Relaxed structures from a DFT study of Y in place of Hf paired with a vacancy of O at the 180° domain wall on (010) in polar orthorhombic (Pca21) HfO2

They can include metastable forms and reference structures, such as a clean host or a free molecule. Learned potentials proposed many of the starting structures, and made any amorphous part.

The defect with the wall at one place (Hf55O111Y, charge +1), relaxed in r2SCAN+rVV10:
167
Lattice="5.0433 5.2312 0 -5.0433 5.2312 0 0.0001 0.0002 35.0619" pbc="T T T"
O -1.288 1.38 0.247
O -3.808 6.493 0.245
O 1.236 6.494 0.244
O -1.287 6.612 0.247
Hf 0.014 2.808 1.173
Hf -2.507 5.06 1.171
Hf 2.535 5.06 1.171
Hf 0.013 8.04 1.174
O -3.149 3.285 2.118
O 1.894 3.285 2.118
O -0.629 4.578 2.118
O 4.413 4.577 2.118
O -0.617 1.955 2.899
O -3.141 5.903 2.898
O 1.902 5.903 2.898
O -0.618 7.186 2.899
Hf -2.484 7.673 3.849
Hf 2.559 7.673 3.849
Hf 0.038 0.18 3.852
Hf 0.038 5.411 3.852
O -1.224 3.858 4.792
O -3.747 3.989 4.792
O 1.296 3.989 4.792
O -1.224 9.089 4.792
O 1.299 1.372 5.227
O -1.224 6.473 5.227
O 3.82 6.473 5.227
O 1.299 6.603 5.227
Hf 0.043 2.789 6.161
Hf -2.478 5.05 6.159
Hf 2.565 5.051 6.159
Hf 0.043 8.021 6.162
O -3.128 3.276 7.119
O 1.915 3.275 7.119
O -0.609 4.559 7.12
O -0.609 9.791 7.12
O -0.605 1.946 7.901
O -3.13 5.884 7.901
O 1.914 5.885 7.901
O -0.606 7.177 7.901
Hf 0.04 0.17 8.84
Hf 0.04 5.401 8.84
Hf -2.482 7.654 8.837
Hf 2.561 7.655 8.837
O 1.266 3.852 9.772
O -1.254 3.966 9.775
O 3.789 3.966 9.774
O 1.266 9.083 9.773
O 1.296 1.355 10.235
O -1.227 6.462 10.232
O 3.816 6.462 10.231
O 1.296 6.586 10.233
Hf -0.006 2.778 11.135
Hf -2.527 5.034 11.134
Hf 2.517 5.033 11.131
Hf -0.005 8.009 11.135
O -1.878 3.263 12.107
O 0.649 4.541 12.109
O -1.877 8.495 12.108
O 0.645 9.775 12.108
O 0.623 1.934 12.889
O -1.896 5.869 12.886
O 3.153 5.871 12.883
O 0.627 7.16 12.884
Hf -0.03 0.153 13.812
Hf -0.025 5.381 13.813
Hf -2.55 7.648 13.812
Hf 2.497 7.638 13.809
O 1.25 3.828 14.795
O -1.271 3.955 14.784
O 3.767 3.97 14.786
O 1.247 9.057 14.781
O -1.293 1.35 15.224
O -3.812 6.434 15.213
O 1.235 6.43 15.203
O -1.29 6.583 15.207
Hf -0.017 2.751 16.136
Hf -2.544 5.017 16.109
Hf 2.505 5.032 16.142
Hf -0.017 7.987 16.119
O -1.857 3.271 17.142
O 0.671 4.503 17.137
O -1.854 8.501 17.128
O 0.672 9.739 17.139
O -1.87 5.871 17.846
O 0.667 7.134 17.835
O 0.626 1.897 17.885
O 3.174 5.864 17.919
Hf -0.014 0.109 18.824
Hf -0.06 5.386 18.779
Hf -2.54 7.605 18.79
Hf 2.501 7.635 18.82
O 1.259 3.799 19.778
O 3.763 3.92 19.801
O -1.269 3.953 19.815
O 1.241 9.013 19.809
O 1.205 6.414 20.143
O -3.791 6.365 20.186
O -1.282 6.626 20.194
O 3.731 6.518 20.36
Hf 2.402 4.961 21.004
Hf 0.007 2.73 21.18
Hf -2.477 5.03 21.183
Hf 0.026 7.995 21.18
O -4.063 4.317 22.241
O 0.745 4.481 22.163
O -1.679 3.24 22.263
O 3.413 3.702 22.36
O 0.954 6.978 22.748
O 0.822 1.874 22.766
O -1.711 6.086 22.773
Y -0.037 0.102 23.862
Hf -0.037 5.42 23.875
Hf -2.585 7.732 23.92
Hf 2.357 7.912 23.947
O 1.112 3.859 24.814
O -1.394 4.157 24.872
O -1.406 1.502 25.002
O 3.603 4.039 24.966
O 1.141 9.072 24.992
O 1.159 6.496 25.233
O -1.321 6.684 25.21
O 1.22 1.326 25.305
Hf -0.123 2.803 26.225
Hf -2.622 5.144 26.291
Hf 2.377 5.102 26.256
Hf -0.148 8.044 26.319
O -1.928 3.332 27.193
O 0.582 4.559 27.192
O 0.606 9.813 27.248
O 3.102 3.347 27.269
O 0.61 1.966 27.93
O -1.873 5.979 27.937
O 3.176 5.991 27.866
O 0.635 7.162 27.94
Hf -0.079 0.211 28.941
Hf -0.069 5.424 28.948
Hf 2.451 7.717 28.928
Hf -2.61 7.711 28.964
O 1.172 3.876 29.876
O -1.346 4.032 29.867
O 3.697 4.041 29.879
O 1.179 9.101 29.874
O 1.185 1.26 30.296
O -1.341 1.416 30.275
O 1.195 6.491 30.286
O -1.328 6.634 30.295
Hf -0.085 2.814 31.268
Hf -2.601 5.079 31.263
Hf 2.442 5.085 31.266
Hf -0.075 8.047 31.262
O -1.939 3.303 32.198
O 3.103 3.302 32.197
O 0.582 4.587 32.199
O 0.586 9.818 32.202
O 0.604 1.969 32.973
O -1.917 5.917 32.974
O 3.134 5.922 32.97
O 0.608 7.197 32.969
Hf -0.039 0.198 33.944
Hf -0.042 5.43 33.942
Hf -2.562 7.684 33.939
Hf 2.481 7.683 33.942
O -1.258 3.876 34.848
O 1.262 4 34.849
O -1.258 9.108 34.847
O -3.781 3.999 34.851

The defect with the wall at one place (Hf55O111Y, charge +1), relaxed in r2SCAN+rVV10:
167
Lattice="5.0433 5.2312 0 -5.0433 5.2312 0 0.0001 0.0002 35.0619" pbc="T T T"
O -1.237 1.374 0.219
O -3.759 6.483 0.221
O 1.284 6.482 0.22
O -1.237 6.605 0.221
Hf 0.061 2.8 1.122
Hf -2.462 5.058 1.124
Hf 2.582 5.057 1.121
Hf 0.06 8.032 1.121
O -3.117 3.292 2.095
O 1.928 3.292 2.096
O -0.594 4.568 2.098
O -0.595 9.801 2.092
O -0.579 1.962 2.87
O -3.096 5.898 2.874
O 1.939 5.905 2.869
O -0.579 7.197 2.875
Hf 0.071 0.181 3.799
Hf 0.073 5.422 3.796
Hf -2.448 7.682 3.802
Hf 2.594 7.674 3.798
O -1.204 3.864 4.782
O -3.729 3.994 4.779
O 1.317 4.015 4.769
O -1.21 9.095 4.776
O 1.33 1.394 5.19
O -1.186 6.468 5.207
O 3.852 6.466 5.183
O 1.334 6.63 5.205
Hf 0.058 2.793 6.103
Hf -2.463 5.061 6.105
Hf 2.571 5.083 6.125
Hf 0.054 8.022 6.128
O 1.882 3.326 7.102
O -0.663 9.772 7.115
O -3.181 3.337 7.159
O -0.663 4.533 7.176
O -0.649 1.953 7.803
O -3.137 5.938 7.817
O 1.878 5.936 7.891
O -0.596 7.175 7.878
Hf 0.096 0.182 8.745
Hf 0.06 5.394 8.822
Hf -2.47 7.682 8.765
Hf 2.599 7.692 8.821
O 1.349 3.968 9.765
O -1.195 9.086 9.806
O -3.724 4.032 9.852
O -1.192 3.821 9.962
O 3.852 6.394 10.046
O 1.255 1.477 10.102
O -1.254 6.401 10.176
O 1.338 6.655 10.321
Hf 2.628 5.054 11.025
Hf 0.038 2.749 11.241
Hf -2.553 5.12 11.197
Hf -0.035 7.98 11.185
O 1.124 4.265 12.255
O 3.702 3.981 12.383
O 1.346 8.856 12.404
O -1.255 1.562 12.493
O -3.404 6.56 12.54
O -1.312 4.221 12.563
O -0.593 6.792 12.743
Y -4.911 5.308 13.78
Hf -2.293 2.724 13.864
Hf 0.131 5.186 13.86
Hf -2.192 7.668 13.923
O 1.597 4.042 14.837
O 1.391 6.669 14.787
O -0.937 3.774 14.954
O -3.467 4.088 14.971
O -0.967 8.927 14.981
O -1.138 1.295 15.23
O -1.078 6.386 15.196
O -3.539 6.666 15.208
Hf 2.836 5.033 16.243
Hf 0.323 7.934 16.243
Hf 0.268 2.711 16.293
Hf -2.294 5.103 16.317
O -2.983 3.291 17.232
O 2.04 3.312 17.243
O -0.485 4.507 17.235
O -0.453 9.735 17.228
O 1.937 5.979 17.789
O -0.521 1.875 17.936
O -3.073 5.94 17.94
O -0.554 7.116 17.877
Hf -2.321 2.435 18.938
Hf 0.189 5.389 18.914
Hf -2.331 7.675 18.942
Hf -4.857 5.375 18.957
O -1.063 3.827 19.87
O -3.579 3.991 19.872
O 1.462 4.007 19.863
O -1.06 9.054 19.875
O 1.452 6.601 20.25
O -1.082 1.212 20.289
O -1.071 6.448 20.272
O -3.599 6.605 20.296
Hf 0.187 2.78 21.258
Hf -2.329 5.049 21.259
Hf 2.708 5.043 21.264
Hf 0.196 8.002 21.258
O -2.997 3.269 22.191
O 2.04 3.272 22.194
O -0.476 4.555 22.194
O -0.476 9.779 22.193
O -0.508 1.937 22.962
O -3.025 5.885 22.969
O 2.008 5.894 22.959
O -0.51 7.168 22.961
Hf 0.139 0.171 23.933
Hf 0.136 5.404 23.936
Hf -2.385 7.656 23.936
Hf 2.66 7.658 23.936
O -3.69 3.853 24.84
O 1.353 3.854 24.84
O -1.17 3.978 24.84
O -1.169 9.209 24.839
O -1.141 1.24 25.299
O -1.141 6.472 25.301
O -3.664 6.592 25.3
O 1.38 6.592 25.299
Hf 0.077 2.792 26.224
Hf -2.446 5.043 26.226
Hf 2.599 5.042 26.225
Hf 0.077 8.024 26.224
O -1.806 3.271 27.171
O -4.329 4.566 27.17
O 0.715 4.566 27.17
O -1.806 8.503 27.171
O 0.701 1.945 27.951
O -1.821 5.895 27.951
O 3.222 5.895 27.951
O 0.702 7.176 27.95
Hf 0.042 0.173 28.902
Hf 0.042 5.404 28.902
Hf -2.48 7.668 28.903
Hf 2.563 7.668 28.903
O 1.301 3.856 29.843
O -1.221 3.988 29.843
O 3.822 3.988 29.843
O 1.301 9.087 29.843
O -1.222 1.371 30.279
O -3.745 6.474 30.279
O 1.299 6.474 30.279
O -1.222 6.602 30.279
Hf 0.03 2.794 31.211
Hf -2.492 5.053 31.211
Hf 2.551 5.053 31.212
Hf 0.029 8.025 31.21
O -1.845 3.281 32.17
O -4.368 4.568 32.169
O 0.675 4.568 32.169
O -1.846 8.512 32.17
O 0.671 1.956 32.952
O -1.852 5.895 32.952
O 3.192 5.896 32.951
O 0.671 7.187 32.951
Hf 0.022 0.184 33.888
Hf 0.021 5.415 33.888
Hf -2.5 7.669 33.889
Hf 2.543 7.67 33.889
O -1.208 3.871 34.825
O -3.73 3.985 34.823
O 1.314 3.985 34.823
O -1.209 9.102 34.823

The defect with the wall at one place (Hf55O111Y, charge +1), relaxed in r2SCAN+rVV10:
167
Lattice="5.0433 5.2312 0 -5.0433 5.2312 0 0.0001 0.0002 35.0619" pbc="T T T"
O -1.283 1.369 0.237
O -3.803 6.478 0.235
O 1.24 6.478 0.235
O -1.283 6.6 0.237
Hf 0.02 2.794 1.15
Hf -2.502 5.046 1.147
Hf 2.542 5.047 1.147
Hf 0.02 8.025 1.15
O -3.144 3.273 2.108
O 1.9 3.273 2.108
O -0.624 4.561 2.108
O -0.624 9.793 2.108
O -0.606 1.943 2.889
O -3.13 5.886 2.888
O 1.914 5.886 2.888
O -0.606 7.174 2.889
Hf 0.049 0.166 3.828
Hf 0.048 5.398 3.828
Hf -2.473 7.658 3.825
Hf 2.57 7.659 3.825
O -1.218 3.845 4.782
O -3.74 3.975 4.782
O 1.302 3.974 4.782
O -1.218 9.075 4.781
O -1.21 6.458 5.217
O 3.834 6.459 5.217
O -3.73 6.591 5.217
O 1.313 6.59 5.216
Hf 0.051 2.775 6.137
Hf -2.47 5.039 6.138
Hf 2.574 5.037 6.133
Hf 0.052 8.005 6.139
O -3.119 3.264 7.109
O 1.921 3.265 7.111
O -0.601 4.543 7.111
O -0.6 9.775 7.109
O -0.593 1.933 7.893
O -3.117 5.87 7.893
O 1.929 5.868 7.887
O -0.591 7.166 7.892
Hf 0.048 0.16 8.816
Hf 0.057 5.385 8.817
Hf -2.469 7.644 8.816
Hf 2.575 7.637 8.811
O 1.284 3.844 9.77
O -1.238 3.945 9.764
O 3.8 3.959 9.763
O 1.279 9.072 9.757
O -1.212 6.443 10.217
O 3.83 6.448 10.233
O -3.734 6.575 10.226
O 1.312 6.573 10.216
Hf 0.007 2.762 11.121
Hf -2.519 5.012 11.092
Hf 2.53 5.024 11.127
Hf 0.008 7.996 11.103
O -1.868 3.253 12.105
O 0.663 4.525 12.101
O -1.865 8.482 12.091
O 0.662 9.759 12.103
O 0.648 7.152 12.841
O 0.609 1.913 12.889
O -1.886 5.855 12.851
O 3.159 5.851 12.921
Hf -0.009 0.115 13.808
Hf -0.055 5.392 13.765
Hf -2.536 7.601 13.774
Hf 2.505 7.634 13.804
O 1.264 3.807 14.754
O -1.263 3.947 14.793
O 3.77 3.914 14.777
O 1.248 9.022 14.786
O 1.214 6.421 15.133
O -3.783 6.372 15.173
O -1.274 6.623 15.182
O 3.741 6.514 15.347
Hf 2.41 4.96 15.982
Hf 0.013 2.732 16.161
Hf -2.47 5.029 16.164
Hf 0.033 7.999 16.159
O 0.75 4.485 17.141
O -1.678 3.238 17.242
O -4.061 4.322 17.218
O 3.416 3.699 17.338
O 0.947 6.985 17.736
O 0.822 1.879 17.751
O -1.714 6.082 17.76
Y -0.033 0.104 18.843
Hf -0.035 5.421 18.856
Hf -2.582 7.731 18.902
Hf 2.36 7.912 18.929
O 1.114 3.86 19.795
O 3.606 4.039 19.946
O -1.391 4.156 19.853
O -1.404 1.501 19.983
O 1.144 9.073 19.973
O 1.162 6.497 20.215
O -1.318 6.684 20.192
O 1.222 1.326 20.286
Hf -0.121 2.803 21.206
Hf 2.38 5.102 21.237
Hf -2.62 5.144 21.273
Hf -0.146 8.044 21.3
O -1.925 3.333 22.176
O 0.586 4.558 22.175
O 0.609 9.812 22.232
O 3.105 3.348 22.252
O 3.177 5.992 22.846
O 0.611 1.965 22.91
O -1.872 5.98 22.917
O 0.635 7.161 22.92
Hf -0.083 0.21 23.922
Hf -0.072 5.423 23.929
Hf -2.613 7.712 23.944
Hf 2.448 7.719 23.91
O 1.167 3.872 24.864
O -1.351 4.037 24.854
O 3.692 4.046 24.866
O 1.175 9.097 24.861
O 1.183 1.254 25.274
O -1.344 1.422 25.253
O 1.193 6.484 25.264
O -1.331 6.641 25.274
Hf -2.602 5.082 26.248
Hf -0.076 8.044 26.247
Hf -0.086 2.81 26.253
Hf 2.441 5.088 26.251
O -1.918 3.318 27.202
O 3.124 3.318 27.202
O 0.603 4.571 27.203
O 0.607 9.802 27.205
O 0.617 1.95 27.937
O -1.904 5.935 27.939
O 3.148 5.941 27.934
O 0.621 7.178 27.933
Hf -0.059 0.19 28.928
Hf -0.063 5.422 28.926
Hf -2.582 7.692 28.923
Hf 2.461 7.691 28.926
O 1.198 3.865 29.86
O -1.322 4.01 29.861
O 3.721 4.012 29.861
O 1.199 9.095 29.862
O 1.205 1.252 30.286
O -1.319 1.392 30.286
O 1.205 6.483 30.284
O -1.318 6.623 30.286
Hf -0.06 2.802 31.241
Hf -2.583 5.066 31.24
Hf 2.46 5.066 31.239
Hf -0.061 8.034 31.242
O -1.925 3.291 32.187
O 3.118 3.291 32.187
O 0.599 4.574 32.187
O 0.599 9.805 32.188
O 0.611 1.958 32.965
O -1.909 5.902 32.964
O 3.134 5.901 32.964
O 0.611 7.189 32.964
Hf -0.033 0.185 33.919
Hf -0.033 5.416 33.919
Hf -2.555 7.669 33.917
Hf 2.489 7.669 33.917
O -1.254 3.864 34.837
O -3.777 3.983 34.839
O 1.267 3.983 34.839
O -1.254 9.096 34.837

The defect with the wall at one place (Hf55O111Y, charge +1), relaxed in r2SCAN+rVV10:
167
Lattice="5.0433 5.2312 0 -5.0433 5.2312 0 0.0001 0.0002 35.0619" pbc="T T T"
O -1.285 1.365 0.237
O -3.805 6.475 0.234
O 1.239 6.475 0.234
O -1.285 6.596 0.237
Hf -2.504 5.044 1.147
Hf 2.539 5.044 1.147
Hf 0.017 2.79 1.15
Hf 0.017 8.022 1.15
O -3.15 3.271 2.11
O 1.894 3.271 2.11
O -0.631 4.556 2.11
O -0.631 9.787 2.11
O -0.612 1.938 2.887
O -3.136 5.883 2.886
O 1.907 5.883 2.887
O -0.612 7.17 2.888
Hf 0.044 0.161 3.828
Hf 0.044 5.393 3.828
Hf -2.478 7.655 3.825
Hf 2.565 7.655 3.825
O -1.224 3.836 4.786
O -3.746 3.973 4.788
O 1.296 3.973 4.787
O -1.224 9.067 4.787
O 1.307 1.361 5.213
O -1.216 6.447 5.213
O 3.827 6.447 5.213
O 1.307 6.591 5.215
Hf 0.041 2.766 6.14
Hf -2.48 5.035 6.139
Hf 2.564 5.035 6.138
Hf 0.042 7.997 6.142
O -3.153 3.273 7.133
O 1.886 3.275 7.133
O -0.637 4.52 7.133
O -0.635 9.752 7.132
O -0.621 1.909 7.874
O -3.146 5.881 7.872
O 1.904 5.877 7.876
O -0.618 7.141 7.874
Hf 0.054 0.148 8.818
Hf 0.059 5.37 8.819
Hf -2.468 7.642 8.816
Hf 2.578 7.639 8.816
O -1.209 3.812 9.793
O -3.735 3.959 9.786
O 1.305 3.956 9.799
O -1.215 9.054 9.791
O -1.197 6.429 10.208
O 3.85 6.434 10.231
O -3.718 6.575 10.216
O 1.327 6.573 10.222
Hf 0.061 2.747 11.147
Hf -2.461 5.016 11.118
Hf 2.584 5.018 11.143
Hf 0.059 7.99 11.119
O -3.113 3.235 12.114
O 1.924 3.246 12.113
O -0.607 4.508 12.124
O -0.588 9.749 12.129
O -0.576 1.914 12.945
O -3.117 5.833 12.876
O 1.948 5.844 12.914
O -0.606 7.128 12.853
Hf 0.069 0.127 13.841
Hf 0.032 5.401 13.8
Hf -2.46 7.586 13.791
Hf 2.592 7.649 13.808
O 1.29 3.822 14.742
O -1.228 3.948 14.794
O -1.247 9.129 14.766
O 1.291 9.068 14.753
O -1.189 6.479 15.213
O -3.708 6.551 15.209
O 1.311 6.594 15.186
O 3.841 6.384 15.359
Hf 2.432 4.955 15.974
Hf 0.064 8.03 16.143
Hf 0.029 2.747 16.165
Hf -2.447 5.027 16.162
O -4.136 4.408 17.136
O 0.707 4.555 17.106
O -1.748 3.197 17.204
O 3.357 3.682 17.32
O 0.775 1.95 17.807
O -1.786 6.043 17.812
O 0.842 7.073 17.809
Y -0.011 0.121 18.848
Hf -0.041 5.44 18.867
Hf -2.575 7.733 18.913
Hf 2.375 7.895 18.954
O 1.134 3.886 19.794
O -1.373 4.135 19.848
O 3.632 4.03 19.937
O -1.393 1.482 20.006
O 1.169 9.088 19.963
O 1.179 6.506 20.233
O -1.305 6.673 20.213
O 1.236 1.339 20.305
Hf -0.1 2.812 21.211
Hf 2.402 5.1 21.234
Hf -2.601 5.145 21.274
Hf -0.126 8.05 21.299
O -1.916 3.332 22.174
O 3.116 3.345 22.247
O 0.597 4.564 22.176
O 0.618 9.819 22.226
O 0.614 1.972 22.919
O -1.87 5.975 22.927
O 3.18 5.989 22.855
O 0.637 7.169 22.927
Hf -0.071 0.212 23.924
Hf -0.061 5.425 23.931
Hf -2.601 7.713 23.946
Hf 2.459 7.718 23.912
O 1.179 3.875 24.864
O -1.339 4.035 24.854
O 3.703 4.044 24.865
O 1.186 9.1 24.86
O 1.194 1.257 25.276
O -1.333 1.421 25.256
O 1.204 6.487 25.267
O -1.32 6.641 25.277
Hf -2.592 5.082 26.248
Hf -0.066 8.046 26.247
Hf -0.075 2.812 26.254
Hf 2.451 5.088 26.252
O -1.911 3.318 27.202
O 3.133 3.318 27.202
O 0.611 4.572 27.203
O 0.615 9.804 27.205
O 0.623 1.95 27.938
O -1.897 5.935 27.94
O 3.154 5.94 27.935
O 0.627 7.179 27.934
Hf -0.053 0.19 28.928
Hf -0.057 5.422 28.927
Hf -2.576 7.691 28.924
Hf 2.467 7.691 28.926
O 1.203 3.865 29.86
O -1.317 4.01 29.861
O 3.727 4.011 29.861
O 1.203 9.095 29.861
O -1.314 1.39 30.286
O -3.834 6.483 30.286
O 1.209 6.483 30.284
O -1.313 6.622 30.286
Hf -0.057 2.802 31.241
Hf -2.579 5.065 31.239
Hf 2.464 5.065 31.239
Hf -0.057 8.033 31.242
O -1.923 3.289 32.187
O 3.12 3.289 32.187
O 0.602 4.573 32.187
O 0.602 9.804 32.188
O 0.611 1.956 32.964
O -1.907 5.9 32.964
O 3.136 5.9 32.964
O 0.612 7.186 32.964
Hf -0.034 0.182 33.919
Hf -0.034 5.413 33.919
Hf -2.555 7.667 33.916
Hf 2.488 7.667 33.916
O -1.255 3.862 34.837
O -3.778 3.981 34.84
O 1.265 3.981 34.84
O -1.255 9.093 34.837

The defect with the wall at one place (Hf55O111Y, charge +1), relaxed in r2SCAN+rVV10:
167
Lattice="5.0433 5.2312 0 -5.0433 5.2312 0 0.0001 0.0002 35.0619" pbc="T T T"
O -1.217 1.373 0.237
O -3.736 6.484 0.234
O 1.307 6.484 0.234
O -1.217 6.604 0.236
Hf -2.438 5.052 1.149
Hf 2.605 5.052 1.149
Hf 0.083 2.799 1.152
Hf 0.083 8.03 1.152
O -3.083 3.278 2.105
O 1.96 3.278 2.105
O -0.564 4.565 2.105
O -0.564 9.797 2.105
O -0.549 1.947 2.885
O -3.074 5.89 2.884
O 1.969 5.89 2.884
O -0.55 7.178 2.885
Hf 0.103 0.169 3.827
Hf 0.103 5.401 3.828
Hf -2.42 7.662 3.824
Hf 2.624 7.662 3.825
O -1.165 3.844 4.78
O -3.689 3.98 4.78
O 1.355 3.98 4.78
O -1.166 9.075 4.779
O -1.161 1.223 5.207
O -1.16 6.455 5.208
O -3.681 6.599 5.208
O 1.363 6.598 5.208
Hf 0.097 2.773 6.137
Hf -2.424 5.042 6.136
Hf 2.619 5.042 6.133
Hf 0.097 8.004 6.137
O -3.101 3.281 7.123
O 1.941 3.281 7.125
O -0.583 4.527 7.125
O -0.583 9.759 7.123
O -0.568 1.916 7.864
O -3.092 5.886 7.865
O 1.948 5.888 7.862
O -0.568 7.15 7.866
Hf 0.104 0.147 8.813
Hf 0.108 5.381 8.811
Hf -2.417 7.649 8.812
Hf 2.626 7.642 8.808
O -1.163 3.821 9.786
O -3.687 3.96 9.782
O 1.358 3.974 9.783
O -1.167 9.054 9.786
O -1.152 1.2 10.198
O -1.149 6.429 10.205
O -3.67 6.58 10.205
O 1.375 6.583 10.213
Hf 0.104 2.753 11.121
Hf -2.414 5.013 11.112
Hf 2.625 5.03 11.136
Hf 0.102 7.984 11.13
O -3.096 3.262 12.135
O 1.96 3.258 12.104
O -0.582 4.504 12.142
O -0.569 9.746 12.112
O -0.563 1.906 12.845
O -3.08 5.854 12.859
O 1.953 5.864 12.906
O -0.551 7.122 12.866
Hf -4.906 5.367 13.781
Hf 0.098 5.359 13.819
Hf -2.427 7.597 13.778
Hf 2.631 7.632 13.824
O 1.35 3.898 14.736
O -1.176 9.03 14.704
O -1.17 3.799 14.825
O -3.694 3.934 14.806
O -1.122 1.179 15.137
O -1.151 6.416 15.202
O -3.665 6.586 15.23
O 1.405 6.518 15.335
Hf 2.706 4.922 15.955
Hf 0.083 2.754 16.158
Hf -2.439 5.035 16.16
Hf 0.086 7.972 16.176
O -0.686 9.686 17.043
O 1.837 3.497 17.23
O -0.646 4.5 17.168
O 1.841 8.529 17.229
O -0.816 1.876 17.76
O -3.001 5.993 17.857
O -0.567 7.136 17.894
Y 0.107 0.128 18.87
Hf -2.356 2.592 18.932
Hf -0.094 5.354 18.905
Hf -2.46 7.706 18.909
O 1.563 6.278 19.568
O 1.177 3.8 19.797
O 3.708 3.993 19.875
O -1.305 4.056 19.899
O 1.287 8.94 20.022
O -1.11 6.527 20.315
O -3.629 6.616 20.323
O -1.205 1.402 20.367
Hf 2.517 5.129 21.196
Hf 0.049 2.793 21.273
Hf -2.533 5.093 21.319
Hf -0.107 8.112 21.317
O 0.691 4.651 22.13
O 3.175 3.387 22.232
O -4.385 4.63 22.23
O -1.773 3.381 22.266
O 0.783 7.16 22.821
O 3.224 5.957 22.931
O 0.714 1.987 22.979
O -1.805 6.004 22.95
Hf 0.02 5.429 23.913
Hf 2.556 7.709 23.925
Hf -0.003 0.226 23.962
Hf -2.514 7.723 23.977
O 1.258 3.896 24.862
O 3.784 4.046 24.881
O -1.247 4.052 24.879
O 1.264 9.107 24.852
O 1.271 6.5 25.247
O -1.246 1.428 25.294
O -3.758 6.511 25.307
O -1.229 6.654 25.281
Hf 0.009 2.833 26.269
Hf -2.506 5.091 26.257
Hf 2.523 5.103 26.261
Hf 0.016 8.056 26.258
O -1.835 3.328 27.213
O 3.204 3.328 27.204
O -4.351 4.586 27.206
O 0.69 4.589 27.211
O -1.818 5.95 27.943
O 3.224 5.947 27.947
O 0.709 7.186 27.938
O 0.693 1.965 27.955
Hf 0.022 0.199 28.935
Hf 0.019 5.433 28.94
Hf -2.502 7.703 28.932
Hf 2.544 7.7 28.938
O 1.277 3.876 29.864
O -1.243 4.021 29.865
O 3.8 4.02 29.863
O 1.276 9.105 29.863
O -1.238 1.397 30.293
O -3.758 6.493 30.292
O 1.284 6.495 30.291
O -1.238 6.631 30.29
Hf 0.016 2.812 31.248
Hf -2.507 5.074 31.245
Hf 2.537 5.073 31.245
Hf 0.015 8.044 31.248
O -1.854 3.295 32.187
O -4.373 4.584 32.188
O 0.67 4.584 32.188
O -1.854 8.527 32.187
O 0.68 1.965 32.967
O -1.839 5.909 32.965
O 3.204 5.908 32.967
O 0.68 7.196 32.967
Hf 0.034 0.191 33.924
Hf 0.035 5.422 33.923
Hf -2.487 7.676 33.921
Hf 2.557 7.675 33.92
O -1.187 3.87 34.835
O -3.71 3.99 34.838
O 1.333 3.99 34.838
O -1.187 9.101 34.835
